Relaxed structures from a DFT study of interstitial H at the perfect screw dislocation in Ge (Fd-3m)

They can include metastable forms and reference structures, such as a clean host or a free molecule. Learned potentials proposed many of the starting structures, and made any amorphous part.

The defect in the dipole's cell (Ge576H, charge +1), relaxed in r2SCAN:
577
Lattice="21.2816 -19.7002 2.0054 20.7081 19.7002 -2.014 0 0 16.0607" pbc="T T T"
Ge 30.171 10.255 -0.996
Ge 27.837 9.483 -0.769
Ge 13.867 6.901 -0.662
Ge 13.872 9.359 -0.729
Ge 25.519 6.196 -0.559
Ge 16.19 10.199 -0.587
Ge 23.175 10.286 -0.566
Ge 16.192 12.659 -0.556
Ge 25.489 13.591 -0.605
Ge 18.554 6.136 -0.49
Ge 20.868 6.982 -0.478
Ge 20.859 9.441 -0.524
Ge 23.169 12.747 -0.515
Ge 18.507 13.5 -0.477
Ge 18.586 3.679 -0.343
Ge 18.488 15.958 -0.345
Ge 20.791 16.82 -0.317
Ge 20.725 19.274 -0.057
Ge 14.19 -0.474 0.049
Ge 16.447 0.379 -0.033
Ge 40.841 0.407 -0.008
Ge 5.842 0.472 0.085
Ge 30.064 0.552 0.282
Ge 25.749 -3.665 0.408
Ge 14.115 -2.938 0.375
Ge 5.716 2.921 0.374
Ge 36.075 3.627 0.396
Ge 33.763 2.761 0.544
Ge 28.067 -2.815 0.551
Ge 8.049 3.67 0.629
Ge 11.836 -3.874 0.67
Ge 8.046 6.15 0.731
Ge 11.826 -6.294 0.751
Ge 30.459 -6.975 0.865
Ge 31.345 6.976 0.888
Ge 10.359 9.418 1.007
Ge 31.357 9.437 0.96
Ge 9.473 -6.984 1.089
Ge 10.361 6.951 1.088
Ge 32.774 -6.179 1.223
Ge 28.992 6.282 1.222
Ge 12.697 10.189 1.232
Ge 32.766 -3.697 1.316
Ge 28.979 3.861 1.301
Ge 26.676 10.291 1.29
Ge 26.676 12.759 1.35
Ge 7.066 -2.773 1.44
Ge 12.753 2.798 1.403
Ge 15.051 6.105 1.395
Ge 17.365 9.397 1.438
Ge 24.35 9.472 1.424
Ge 15.013 13.475 1.439
Ge 35.132 -3.045 1.531
Ge 35.181 -0.614 1.518
Ge 15.071 3.644 1.549
Ge 22.041 6.167 1.537
Ge 17.371 6.939 1.49
Ge 24.356 7.013 1.459
Ge 19.681 10.24 1.482
Ge 19.673 12.698 1.526
Ge 21.985 13.544 1.517
Ge 4.753 -3.641 1.563
Ge 26.7 2.921 1.59
Ge 10.755 -0.567 1.674
Ge 19.759 2.856 1.7
Ge 22.065 3.708 1.677
Ge 21.955 16.001 1.661
Ge 26.618 0.456 1.904
Ge 17.539 -0.454 2.035
Ge 24.363 -0.4 1.989
Ge 2.297 0.439 1.988
Ge 12.972 0.37 1.964
Ge 19.84 0.402 1.981
Ge 37.383 0.391 1.966
Ge 6.976 -0.339 2.116
Ge 20.041 -16.839 2.277
Ge 22.348 -15.983 2.3
Ge 22.233 -3.701 2.301
Ge 17.594 -2.911 2.278
Ge 24.538 -2.845 2.344
Ge 22.322 -13.524 2.435
Ge 19.953 -7.001 2.44
Ge 22.268 -6.158 2.448
Ge 15.287 -3.755 2.384
Ge 37.244 2.836 2.361
Ge 4.546 3.741 2.388
Ge 17.658 -12.765 2.479
Ge 24.637 -12.684 2.511
Ge 17.647 -10.303 2.532
Ge 24.634 -10.223 2.544
Ge 19.966 -9.461 2.485
Ge 15.301 -6.212 2.525
Ge 15.335 -13.603 2.574
Ge 26.955 -6.921 2.618
Ge 10.626 -2.891 2.616
Ge 12.984 -9.495 2.741
Ge 26.952 -9.38 2.684
Ge 12.988 -7.044 2.745
Ge 29.311 -3.65 2.687
Ge 32.528 3.643 2.682
Ge 29.296 -6.127 2.81
Ge 9.201 3.008 2.763
Ge 32.543 6.117 2.812
H 34.381 0.115 2.861
Ge 30.059 0.603 2.93
Ge 9.105 0.598 3.048
Ge 30.173 10.27 3.024
Ge 33.98 -7.057 3.23
Ge 8.299 -6.128 3.167
Ge 30.179 3.007 3.229
Ge 11.549 6.113 3.168
Ge 8.316 -3.654 3.284
Ge 11.553 3.642 3.314
Ge 27.842 7.022 3.294
Ge 13.865 9.396 3.294
Ge 27.844 9.482 3.277
Ge 31.629 -2.901 3.362
Ge 13.873 6.93 3.36
Ge 16.191 10.21 3.427
Ge 23.173 10.277 3.447
Ge 25.485 13.578 3.397
Ge 18.547 6.128 3.522
Ge 25.521 6.202 3.465
Ge 20.862 6.975 3.532
Ge 20.856 9.433 3.487
Ge 16.185 12.669 3.459
Ge 23.168 12.736 3.496
Ge 18.5 13.511 3.541
Ge 36.297 -3.765 3.583
Ge 3.549 -2.837 3.631
Ge 16.263 2.817 3.616
Ge 25.537 3.744 3.593
Ge 38.603 -2.924 3.687
Ge 23.233 2.892 3.708
Ge 18.575 3.669 3.667
Ge 18.479 15.97 3.682
Ge 20.783 16.825 3.705
Ge 38.549 -0.47 3.942
Ge 27.94 -0.346 3.859
Ge 3.383 -0.394 3.985
Ge 21.002 -0.423 4.02
Ge 16.308 0.371 3.988
Ge 23.284 0.438 3.989
Ge 40.846 0.403 3.99
Ge 20.701 19.278 3.989
Ge 13.99 -0.49 4.099
Ge 5.64 0.46 4.066
Ge 23.524 -16.808 4.278
Ge 18.861 -16.027 4.326
Ge 18.763 -3.732 4.303
Ge 21.069 -2.877 4.277
Ge 18.789 -6.189 4.441
Ge 25.739 -3.644 4.418
Ge 14.113 -2.938 4.389
Ge 31.643 -0.585 4.354
Ge 33.782 0.515 4.388
Ge 5.713 2.923 4.391
Ge 18.832 -13.565 4.466
Ge 25.808 -13.502 4.521
Ge 21.151 -12.721 4.454
Ge 21.14 -10.259 4.496
Ge 23.46 -9.418 4.536
Ge 16.475 -7.028 4.52
Ge 23.451 -6.956 4.482
Ge 28.056 -2.779 4.534
Ge 36.066 3.662 4.453
Ge 14.164 -12.784 4.631
Ge 16.479 -9.488 4.556
Ge 25.771 -6.111 4.578
Ge 11.78 -3.686 4.646
Ge 28.129 -12.687 4.694
Ge 14.163 -10.328 4.698
Ge 28.129 -10.23 4.707
Ge 33.703 2.949 4.673
Ge 7.993 3.86 4.685
Ge 11.781 -6.165 4.752
Ge 8.001 6.279 4.762
Ge 30.465 -6.988 4.889
Ge 31.352 6.957 4.895
Ge 30.458 -9.449 4.962
Ge 10.364 9.427 5.023
Ge 31.355 9.424 4.967
Ge 9.466 -6.964 5.114
Ge 10.356 6.966 5.097
Ge 32.821 -6.304 5.225
Ge 32.827 -3.882 5.309
Ge 29.038 6.156 5.253
Ge 12.694 10.207 5.278
Ge 26.659 10.316 5.303
Ge 7.077 -2.816 5.42
Ge 29.034 3.678 5.362
Ge 15.051 6.089 5.408
Ge 17.365 9.396 5.45
Ge 24.345 9.472 5.44
Ge 26.659 12.772 5.368
Ge 12.764 2.759 5.45
Ge 17.37 6.934 5.505
Ge 24.346 7.012 5.476
Ge 19.684 10.239 5.495
Ge 19.678 12.699 5.536
Ge 15.017 13.479 5.463
Ge 21.993 13.548 5.528
Ge 4.759 -3.662 5.563
Ge 35.107 -2.953 5.587
Ge 26.703 2.921 5.609
Ge 15.08 3.622 5.567
Ge 22.033 6.17 5.55
Ge 9.074 0.551 5.688
Ge 19.752 2.856 5.71
Ge 22.057 3.713 5.688
Ge 21.967 16.008 5.671
Ge 26.822 0.474 5.895
Ge 17.534 -0.457 6
Ge 35.223 -0.506 6.007
Ge 6.859 -0.388 5.979
Ge 24.506 -0.39 6.003
Ge 19.817 0.402 5.968
Ge 37.462 0.394 6.008
Ge 12.854 0.325 6.128
Ge 2.293 0.437 6.056
Ge 20.048 -16.844 6.289
Ge 22.355 -15.993 6.309
Ge 22.246 -3.689 6.321
Ge 17.587 -2.911 6.284
Ge 22.327 -13.533 6.448
Ge 15.282 -3.76 6.402
Ge 24.558 -2.836 6.371
Ge 37.281 2.834 6.377
Ge 4.542 3.741 6.4
Ge 17.662 -12.748 6.501
Ge 24.643 -12.691 6.525
Ge 17.652 -10.289 6.55
Ge 19.971 -9.451 6.504
Ge 19.96 -6.992 6.459
Ge 15.301 -6.217 6.532
Ge 22.276 -6.148 6.466
Ge 15.342 -13.577 6.605
Ge 24.632 -10.233 6.558
Ge 26.947 -6.953 6.626
Ge 9.202 2.874 6.629
Ge 12.978 -9.493 6.725
Ge 26.958 -9.419 6.691
Ge 12.978 -7.033 6.709
Ge 29.261 -3.665 6.674
Ge 29.271 -6.136 6.818
Ge 10.628 -3.02 6.779
Ge 32.477 3.709 6.794
Ge 32.514 6.167 6.867
Ge 31.697 -0.627 6.997
Ge 30.171 10.256 7.034
Ge 10.726 -0.611 7.062
Ge 8.279 -6.124 7.192
Ge 31.615 -3.042 7.235
Ge 11.529 6.107 7.175
Ge 33.978 -7.036 7.297
Ge 8.278 -3.655 7.333
Ge 11.513 3.634 7.297
Ge 27.83 7.034 7.259
Ge 13.873 9.358 7.301
Ge 27.837 9.484 7.262
Ge 30.179 2.888 7.399
Ge 13.868 6.901 7.367
Ge 16.191 10.201 7.44
Ge 25.49 13.59 7.424
Ge 18.555 6.134 7.538
Ge 25.519 6.196 7.472
Ge 20.86 9.44 7.505
Ge 23.177 10.285 7.463
Ge 16.192 12.661 7.471
Ge 23.17 12.746 7.514
Ge 36.286 -3.763 7.592
Ge 3.571 -2.841 7.636
Ge 16.281 2.825 7.642
Ge 25.531 3.74 7.613
Ge 20.869 6.981 7.551
Ge 18.506 13.504 7.552
Ge 38.588 -2.911 7.714
Ge 23.225 2.892 7.714
Ge 18.587 3.678 7.686
Ge 18.484 15.963 7.687
Ge 20.789 16.821 7.713
Ge 33.839 0.326 7.915
Ge 38.543 -0.458 8.002
Ge 3.525 -0.393 8.006
Ge 20.977 -0.422 8.008
Ge 27.842 -0.386 8.028
Ge 16.448 0.379 7.997
Ge 23.276 0.436 7.955
Ge 40.822 0.407 8.034
Ge 20.727 19.276 7.972
Ge 14.19 -0.474 8.079
Ge 5.842 0.472 8.114
Ge 23.517 -16.806 8.304
Ge 18.879 -16.016 8.334
Ge 18.756 -3.725 8.314
Ge 21.062 -2.875 8.288
Ge 30.051 0.562 8.344
Ge 25.747 -3.664 8.439
Ge 14.116 -2.937 8.405
Ge 5.716 2.92 8.403
Ge 36.073 3.633 8.446
Ge 18.843 -13.559 8.478
Ge 25.81 -13.501 8.545
Ge 21.157 -12.718 8.465
Ge 21.144 -10.26 8.509
Ge 23.461 -9.419 8.55
Ge 16.467 -7.025 8.538
Ge 23.45 -6.96 8.498
Ge 18.782 -6.184 8.455
Ge 16.476 -9.483 8.574
Ge 25.771 -6.126 8.591
Ge 28.065 -2.814 8.585
Ge 33.759 2.767 8.584
Ge 14.15 -12.761 8.658
Ge 14.148 -10.295 8.714
Ge 11.837 -3.874 8.7
Ge 8.049 3.67 8.659
Ge 28.123 -12.666 8.761
Ge 28.125 -10.213 8.753
Ge 11.827 -6.294 8.781
Ge 8.046 6.149 8.761
Ge 30.46 -6.974 8.897
Ge 31.339 6.998 8.939
Ge 30.462 -9.442 8.978
Ge 10.359 9.417 9.037
Ge 31.354 9.453 8.999
Ge 9.473 -6.984 9.118
Ge 10.361 6.95 9.118
Ge 32.777 -6.178 9.255
Ge 28.973 3.869 9.342
Ge 28.989 6.289 9.257
Ge 12.697 10.186 9.262
Ge 26.676 10.292 9.321
Ge 32.779 -3.7 9.362
Ge 12.753 2.798 9.433
Ge 15.051 6.105 9.425
Ge 26.676 12.76 9.38
Ge 7.067 -2.774 9.469
Ge 17.373 6.935 9.517
Ge 24.355 7.013 9.49
Ge 17.367 9.392 9.462
Ge 24.35 9.472 9.454
Ge 19.682 10.239 9.51
Ge 15.016 13.472 9.465
Ge 21.987 13.543 9.546
Ge 4.754 -3.642 9.592
Ge 35.111 -2.943 9.605
Ge 26.698 2.923 9.625
Ge 15.071 3.644 9.579
Ge 22.041 6.168 9.567
Ge 19.675 12.697 9.552
Ge 10.756 -0.567 9.704
Ge 19.759 2.857 9.731
Ge 22.065 3.708 9.708
Ge 21.957 16 9.688
Ge 34.995 -0.496 9.921
Ge 26.623 0.458 9.943
Ge 24.367 -0.398 10.024
Ge 2.299 0.44 10.017
Ge 12.972 0.37 9.994
Ge 19.84 0.403 10.012
Ge 37.31 0.378 10.011
Ge 17.54 -0.453 10.066
Ge 6.978 -0.34 10.144
Ge 20.044 -16.839 10.309
Ge 22.349 -15.982 10.329
Ge 22.233 -3.699 10.333
Ge 17.595 -2.909 10.308
Ge 15.288 -3.753 10.415
Ge 24.538 -2.844 10.376
Ge 37.261 2.825 10.394
Ge 4.546 3.741 10.418
Ge 22.322 -13.524 10.466
Ge 17.659 -12.762 10.512
Ge 24.637 -12.684 10.541
Ge 19.967 -9.459 10.516
Ge 19.954 -7 10.47
Ge 22.268 -6.157 10.479
Ge 15.336 -13.598 10.609
Ge 17.648 -10.3 10.563
Ge 24.633 -10.224 10.574
Ge 26.953 -6.923 10.648
Ge 15.302 -6.209 10.557
Ge 10.627 -2.891 10.646
Ge 26.95 -9.381 10.714
Ge 29.305 -3.656 10.718
Ge 32.54 3.649 10.716
Ge 12.985 -9.49 10.775
Ge 12.989 -7.04 10.777
Ge 29.291 -6.13 10.84
Ge 9.201 3.007 10.793
Ge 32.543 6.119 10.849
Ge 30.082 0.603 10.972
Ge 9.106 0.597 11.078
Ge 30.171 10.277 11.062
Ge 8.3 -6.128 11.197
Ge 11.549 6.112 11.198
Ge 33.984 -7.062 11.259
Ge 8.317 -3.654 11.315
Ge 30.189 3.01 11.258
Ge 11.553 3.641 11.344
Ge 27.839 7.026 11.327
Ge 13.865 9.393 11.324
Ge 27.842 9.486 11.31
Ge 31.616 -2.9 11.382
Ge 13.873 6.928 11.391
Ge 25.485 13.578 11.427
Ge 25.519 6.203 11.497
Ge 20.855 9.434 11.517
Ge 16.195 10.197 11.452
Ge 23.173 10.277 11.477
Ge 16.193 12.651 11.475
Ge 23.168 12.737 11.526
Ge 36.293 -3.77 11.601
Ge 16.263 2.817 11.646
Ge 25.534 3.746 11.626
Ge 18.546 6.129 11.552
Ge 20.862 6.975 11.562
Ge 18.502 13.507 11.567
Ge 38.597 -2.916 11.716
Ge 3.551 -2.838 11.66
Ge 23.231 2.893 11.74
Ge 18.575 3.669 11.698
Ge 18.484 15.967 11.7
Ge 20.787 16.823 11.732
Ge 27.957 -0.345 11.895
Ge 38.549 -0.458 11.954
Ge 3.387 -0.394 12.012
Ge 16.308 0.371 12.018
Ge 23.282 0.439 12.021
Ge 33.958 0.378 12.029
Ge 40.847 0.403 12.015
Ge 20.711 19.277 12.007
Ge 13.989 -0.489 12.129
Ge 21.001 -0.422 12.051
Ge 5.643 0.46 12.095
Ge 23.525 -16.807 12.307
Ge 18.763 -3.731 12.334
Ge 21.068 -2.877 12.308
Ge 31.747 -0.575 12.314
Ge 18.866 -16.025 12.353
Ge 25.738 -3.643 12.45
Ge 14.113 -2.937 12.419
Ge 5.713 2.922 12.421
Ge 18.835 -13.565 12.497
Ge 21.152 -12.719 12.484
Ge 21.141 -10.258 12.526
Ge 23.451 -6.955 12.513
Ge 18.79 -6.189 12.472
Ge 36.067 3.648 12.465
Ge 25.808 -13.503 12.551
Ge 16.48 -9.487 12.587
Ge 23.46 -9.417 12.566
Ge 16.475 -7.028 12.551
Ge 25.771 -6.11 12.608
Ge 28.055 -2.78 12.565
Ge 33.749 2.803 12.621
Ge 14.164 -12.782 12.665
Ge 28.129 -12.688 12.724
Ge 14.164 -10.326 12.73
Ge 28.128 -10.231 12.737
Ge 11.78 -3.685 12.677
Ge 7.992 3.859 12.715
Ge 11.781 -6.163 12.784
Ge 8.001 6.278 12.792
Ge 30.465 -6.99 12.917
Ge 31.353 6.954 12.927
Ge 30.457 -9.451 12.991
Ge 31.355 9.422 13.001
Ge 9.465 -6.959 13.149
Ge 10.356 6.964 13.127
Ge 10.363 9.425 13.053
Ge 32.821 -6.307 13.25
Ge 32.831 -3.887 13.323
Ge 29.038 6.156 13.282
Ge 12.692 10.204 13.308
Ge 26.657 10.318 13.335
Ge 29.036 3.677 13.388
Ge 15.05 6.089 13.439
Ge 26.658 12.773 13.4
Ge 7.077 -2.816 13.451
Ge 12.764 2.759 13.481
Ge 17.371 6.933 13.536
Ge 24.345 7.014 13.507
Ge 17.365 9.394 13.481
Ge 24.343 9.473 13.472
Ge 19.684 10.237 13.525
Ge 15.027 13.443 13.477
Ge 4.759 -3.662 13.593
Ge 35.114 -2.957 13.606
Ge 26.705 2.922 13.638
Ge 15.08 3.622 13.598
Ge 22.031 6.172 13.582
Ge 19.678 12.698 13.565
Ge 21.993 13.547 13.559
Ge 9.074 0.55 13.719
Ge 19.75 2.858 13.742
Ge 22.055 3.714 13.719
Ge 21.968 16.007 13.7
Ge 35.206 -0.492 13.906
Ge 26.825 0.473 13.923
Ge 17.532 -0.457 14.03
Ge 6.859 -0.388 14.009
Ge 24.507 -0.39 14.033
Ge 19.814 0.403 13.998
Ge 37.456 0.379 14.022
Ge 2.3 0.438 14.083
Ge 12.854 0.325 14.158
Ge 20.052 -16.844 14.316
Ge 22.357 -15.993 14.339
Ge 17.586 -2.911 14.314
Ge 15.282 -3.76 14.433
Ge 22.245 -3.689 14.352
Ge 24.557 -2.836 14.402
Ge 37.284 2.821 14.391
Ge 4.542 3.741 14.432
Ge 22.328 -13.533 14.478
Ge 17.659 -12.753 14.53
Ge 19.969 -9.453 14.534
Ge 19.959 -6.994 14.49
Ge 22.276 -6.149 14.497
Ge 15.34 -13.591 14.634
Ge 24.643 -12.691 14.556
Ge 17.651 -10.293 14.58
Ge 24.632 -10.232 14.589
Ge 15.3 -6.218 14.563
Ge 26.958 -9.419 14.721
Ge 12.978 -7.034 14.74
Ge 26.948 -6.953 14.655
Ge 29.264 -3.665 14.701
Ge 9.202 2.874 14.66
Ge 12.978 -9.494 14.756
Ge 29.272 -6.137 14.846
Ge 10.628 -3.019 14.81
Ge 32.502 3.641 14.762
Ge 31.694 -0.626 14.942
Ge 32.523 6.118 14.874
Ge 10.726 -0.611 15.094
Ge 8.277 -6.121 15.225
Ge 31.62 -3.033 15.242
Ge 11.529 6.107 15.205
Ge 33.976 -7.039 15.323
Ge 11.513 3.634 15.327
Ge 27.831 7.032 15.288
Ge 8.277 -3.653 15.365
Ge 30.191 2.88 15.417
Ge 36.31 -3.81 15.576
Ge 25.53 3.739 15.641
Ge 38.599 -2.925 15.737
Ge 3.572 -2.841 15.666
Ge 16.281 2.825 15.673
Ge 23.224 2.892 15.744
Ge 33.826 0.352 15.81
Ge 38.568 -0.469 15.999
Ge 3.525 -0.393 16.037
Ge 20.974 -0.423 16.037
Ge 23.273 0.435 15.982
Ge 27.847 -0.388 16.055
Ge 23.517 -16.805 16.334
Ge 18.754 -3.727 16.345
Ge 21.06 -2.876 16.319
Ge 18.879 -16.02 16.36
Ge 18.842 -13.562 16.507
Ge 21.156 -12.719 16.494
Ge 21.144 -10.261 16.539
Ge 23.451 -6.961 16.529
Ge 18.781 -6.186 16.485
Ge 25.81 -13.501 16.576
Ge 16.473 -9.488 16.603
Ge 23.461 -9.42 16.58
Ge 16.465 -7.029 16.568
Ge 25.771 -6.126 16.621
Ge 14.147 -12.772 16.681
Ge 14.145 -10.303 16.743
Ge 28.123 -12.666 16.792
Ge 28.125 -10.212 16.784
Ge 30.462 -9.443 17.008
